Relaxed surfaces of GaNi6O8 (Fm-3m)

Miller indices refer to the conventional cell with roughly a = 8.9 Å. A slab's termination, or an adsorbate's site, needn't be the most stable one. Unless it was free, the lattice is the bulk crystal's, which may come from another functional.

A (111) slab (2 Ga, 12 Ni and 16 O atoms, net moment 8 μB), relaxed in r2SCAN with the first 15 atoms held:
30
Lattice="6.2009 0 0 -3.1005 5.3702 0 0 0 22.6885" pbc="T T F"
O 0 3.58 5.37
O 3.1 1.79 5.895
Ni -1.481 2.725 6.046
Ni 1.481 2.725 6.046
Ni 0 5.291 6.046
O -1.364 2.792 7.968
O 1.364 2.792 7.968
O 0 5.155 7.968
Ni 0 1.79 8.677
Ga 3.1 1.79 8.677
Ni -1.55 4.475 8.677
Ni 1.55 4.475 8.677
O 1.364 0.788 9.385
O 4.837 0.788 9.385
O 3.1 3.795 9.385
O 3.1 1.79 10.788
Ni 1.559 0.9 11.207
Ni 4.642 0.9 11.207
Ni 3.1 3.57 11.207
O 0 0 11.613
O 1.768 1.021 13.03
O 4.433 1.021 13.03
O 3.1 3.328 13.03
Ga 0 0 13.653
Ni -1.55 2.685 13.787
Ni 1.55 2.685 13.787
Ni 0 5.37 13.787
O 0 1.955 14.367
O -1.408 4.393 14.367
O 1.408 4.393 14.367

A (111) slab (2 Ga, 12 Ni and 16 O atoms, net moment 8 μB), relaxed in r2SCAN with the first 15 atoms held:
30
Lattice="6.2009 0 0 -3.1005 5.3702 0 0 0 22.6885" pbc="T T F"
O 0 1.957 5.82
O -1.406 4.392 5.82
O 1.406 4.392 5.82
Ni -1.549 2.686 6.404
Ni 1.549 2.686 6.404
Ni 0 5.368 6.404
Ga 0 0 6.528
O 1.765 1.019 7.158
O 4.436 1.019 7.158
O 3.1 3.332 7.158
O 0 0 8.575
Ni 1.55 0.895 8.98
Ni 4.651 0.895 8.98
Ni 3.1 3.58 8.98
O 3.1 1.79 9.385
O 1.357 0.783 10.811
O 4.844 0.783 10.811
O 3.1 3.804 10.811
Ga 3.1 1.79 11.405
Ni 0 1.776 11.569
Ni -1.562 4.482 11.569
Ni 1.562 4.482 11.569
O -1.437 2.75 12.309
O 1.437 2.75 12.309
O 0 5.24 12.309
Ni -1.513 2.706 14.225
Ni 1.513 2.706 14.225
Ni 0 5.328 14.225
O 3.1 1.79 14.566
O 0 3.58 14.826

A (111) slab with OH added as an adsorbate (2 Ga, 1 H, 12 Ni and 17 O atoms, net moment 2.9 μB), relaxed in r2SCAN with the first 15 atoms held:
32
Lattice="6.2009 0 0 -3.1005 5.3702 0 0 0 22.6885" pbc="T T F"
O 0 1.957 5.82
O -1.406 4.392 5.82
O 1.406 4.392 5.82
Ni -1.549 2.686 6.404
Ni 1.549 2.686 6.404
Ni 0 5.368 6.404
Ga 0 0 6.528
O 1.765 1.019 7.158
O 4.436 1.019 7.158
O 3.1 3.332 7.158
O 0 0 8.575
Ni 1.55 0.895 8.98
Ni 4.651 0.895 8.98
Ni 3.1 3.58 8.98
O 3.1 1.79 9.385
O 1.369 0.791 10.81
O 4.833 0.777 10.806
O 3.09 3.797 10.806
Ni -0.002 1.782 11.515
Ga 3.092 1.785 11.476
Ni -1.558 4.478 11.515
Ni 1.545 4.472 11.533
O -1.366 2.791 12.164
O 1.333 2.812 12.231
O 0.001 5.118 12.231
O 3.09 1.784 13.583
Ni 1.407 2.45 14.033
Ni -1.55 2.685 13.951
Ni -0.276 5.363 14.033
O -0.095 3.525 14.504
O 1.703 0.983 15.307
H 0.939 0.542 15.692

A (111) slab with OH added as an adsorbate (2 Ga, 1 H, 12 Ni and 17 O atoms, net moment 3.5 μB), relaxed in r2SCAN with the first 15 atoms held:
32
Lattice="6.2009 0 0 -3.1005 5.3702 0 0 0 22.6885" pbc="T T F"
O 0 1.957 5.82
O -1.406 4.392 5.82
O 1.406 4.392 5.82
Ni -1.549 2.686 6.404
Ni 1.549 2.686 6.404
Ni 0 5.368 6.404
Ga 0 0 6.528
O 1.765 1.019 7.158
O 4.436 1.019 7.158
O 3.1 3.332 7.158
O 0 0 8.575
Ni 1.55 0.895 8.98
Ni 4.651 0.895 8.98
Ni 3.1 3.58 8.98
O 3.1 1.79 9.385
O 1.364 0.789 10.8
O 4.838 0.78 10.809
O 3.089 3.798 10.803
Ni 0.011 1.78 11.519
Ga 3.099 1.772 11.49
Ni -1.563 4.482 11.504
Ni 1.549 4.475 11.533
O -1.347 2.801 12.164
O 1.373 2.802 12.238
O -0.02 5.131 12.221
O 3.181 1.783 13.634
Ni 1.459 2.376 14.032
Ni -1.467 2.625 13.953
Ni -0.127 5.278 14.12
O -0.009 3.403 14.557
O 1.651 0.84 15.223
H 0.857 0.41 15.557

A (111) slab with OH added as an adsorbate (2 Ga, 1 H, 12 Ni and 17 O atoms, net moment 2.9 μB), relaxed in r2SCAN with the first 15 atoms held:
32
Lattice="6.2009 0 0 -3.1005 5.3702 0 0 0 22.6885" pbc="T T F"
O 0 1.957 5.82
O -1.406 4.392 5.82
O 1.406 4.392 5.82
Ni -1.549 2.686 6.404
Ni 1.549 2.686 6.404
Ni 0 5.368 6.404
Ga 0 0 6.528
O 1.765 1.019 7.158
O 4.436 1.019 7.158
O 3.1 3.332 7.158
O 0 0 8.575
Ni 1.55 0.895 8.98
Ni 4.651 0.895 8.98
Ni 3.1 3.58 8.98
O 3.1 1.79 9.385
O 1.358 0.791 10.802
O 4.846 0.784 10.804
O 3.096 3.799 10.804
Ni 0.007 1.788 11.519
Ga 3.089 1.798 11.486
Ni -1.566 4.487 11.521
Ni 1.558 4.473 11.525
O -1.363 2.794 12.191
O 0 5.164 12.195
O 1.377 2.783 12.258
O 3.14 1.784 13.713
Ni -1.502 2.708 13.983
Ni 0.018 5.34 13.992
Ni 1.556 2.698 14.101
O -0.027 3.607 14.469
O 1.865 2.436 15.817
H 1.138 2.838 16.309

A (111) slab (2 Ga, 12 Ni and 16 O atoms, net moment 7.9 μB), relaxed in r2SCAN with the first 15 atoms held:
30
Lattice="6.2009 0 0 -3.1005 5.3702 0 0 0 22.6885" pbc="T T F"
O 0 1.957 5.82
O -1.406 4.392 5.82
O 1.406 4.392 5.82
Ni -1.549 2.686 6.404
Ni 1.549 2.686 6.404
Ni 0 5.368 6.404
Ga 0 0 6.528
O 1.765 1.019 7.158
O 4.436 1.019 7.158
O 3.1 3.332 7.158
O 0 0 8.575
Ni 1.55 0.895 8.98
Ni 4.651 0.895 8.98
Ni 3.1 3.58 8.98
O 3.1 1.79 9.385
O 1.357 0.783 10.806
O 4.845 0.782 10.807
O 3.1 3.804 10.807
Ga 3.105 1.792 11.422
Ni 0.002 1.777 11.56
Ni -1.56 4.483 11.56
Ni 1.561 4.481 11.566
O 1.438 2.749 12.301
O -1.432 2.752 12.298
O 0 5.239 12.301
Ni 1.454 2.559 14.218
Ni -1.462 2.732 14.227
Ni -0.154 5.343 14.218
O 3.137 1.807 14.5
O 0.056 3.608 14.809

A (111) slab with O2H added as an adsorbate (2 Ga, 1 H, 12 Ni and 18 O atoms, net moment 2.9 μB), relaxed in r2SCAN with the first 15 atoms held:
33
Lattice="6.2009 0 0 -3.1005 5.3702 0 0 0 22.6885" pbc="T T F"
O 0 1.957 5.82
O -1.406 4.392 5.82
O 1.406 4.392 5.82
Ni -1.549 2.686 6.404
Ni 1.549 2.686 6.404
Ni 0 5.368 6.404
Ga 0 0 6.528
O 1.765 1.019 7.158
O 4.436 1.019 7.158
O 3.1 3.332 7.158
O 0 0 8.575
Ni 1.55 0.895 8.98
Ni 4.651 0.895 8.98
Ni 3.1 3.58 8.98
O 3.1 1.79 9.385
O 1.37 0.786 10.809
O 4.835 0.778 10.805
O 3.095 3.798 10.802
Ni 0.001 1.778 11.52
Ga 3.089 1.779 11.481
Ni -1.554 4.473 11.514
Ni 1.55 4.474 11.525
O -1.372 2.783 12.177
O 1.355 2.808 12.232
O 0.003 5.122 12.238
O 3.087 1.764 13.623
Ni 1.485 2.572 14.027
Ni -1.528 2.67 13.962
Ni -0.131 5.343 14.058
O -0.052 3.503 14.496
O 2.188 0.355 15.65
O 1.793 1.789 15.766
H 0.963 1.691 16.258

A (111) slab (2 Ga, 12 Ni and 16 O atoms, net moment 2 μB), relaxed in r2SCAN with the first 15 atoms held:
30
Lattice="6.2009 0 0 -3.1005 5.3702 0 0 0 22.6885" pbc="T T F"
O 0 1.957 5.82
O -1.406 4.392 5.82
O 1.406 4.392 5.82
Ni -1.549 2.686 6.404
Ni 1.549 2.686 6.404
Ni 0 5.368 6.404
Ga 0 0 6.528
O 1.765 1.019 7.158
O 4.436 1.019 7.158
O 3.1 3.332 7.158
O 0 0 8.575
Ni 1.55 0.895 8.98
Ni 4.651 0.895 8.98
Ni 3.1 3.58 8.98
O 3.1 1.79 9.385
O 1.354 0.784 10.816
O 4.847 0.784 10.816
O 3.101 3.805 10.817
Ga 3.101 1.789 11.386
Ni 0 1.765 11.588
Ni -1.573 4.49 11.589
Ni 1.573 4.49 11.589
O -1.43 2.756 12.294
O 1.429 2.756 12.293
O 0 5.237 12.294
Ni -1.529 2.703 14.118
Ni 1.53 2.705 14.116
Ni 0 5.358 14.126
O 3.1 1.802 14.271
O 0.001 3.588 14.5

A (111) slab (2 Ga, 12 Ni and 16 O atoms, net moment 4 μB), relaxed in r2SCAN with the first 15 atoms held:
30
Lattice="6.2009 0 0 -3.1005 5.3702 0 0 0 22.6885" pbc="T T F"
O 0 1.957 5.82
O -1.406 4.392 5.82
O 1.406 4.392 5.82
Ni -1.549 2.686 6.404
Ni 1.549 2.686 6.404
Ni 0 5.368 6.404
Ga 0 0 6.528
O 1.765 1.019 7.158
O 4.436 1.019 7.158
O 3.1 3.332 7.158
O 0 0 8.575
Ni 1.55 0.895 8.98
Ni 4.651 0.895 8.98
Ni 3.1 3.58 8.98
O 3.1 1.79 9.385
O 1.364 0.767 10.814
O 4.837 0.785 10.826
O 3.117 3.807 10.816
Ga 3.092 1.801 11.378
Ni 0.013 1.761 11.581
Ni -1.56 4.484 11.605
Ni 1.577 4.478 11.585
O 1.461 2.736 12.282
O -1.411 2.753 12.319
O 0.011 5.218 12.324
Ni -1.477 2.652 14.146
Ni -0.003 5.331 14.149
Ni 1.414 2.439 14.163
O 3.142 1.774 14.43
O 0.02 3.579 14.611
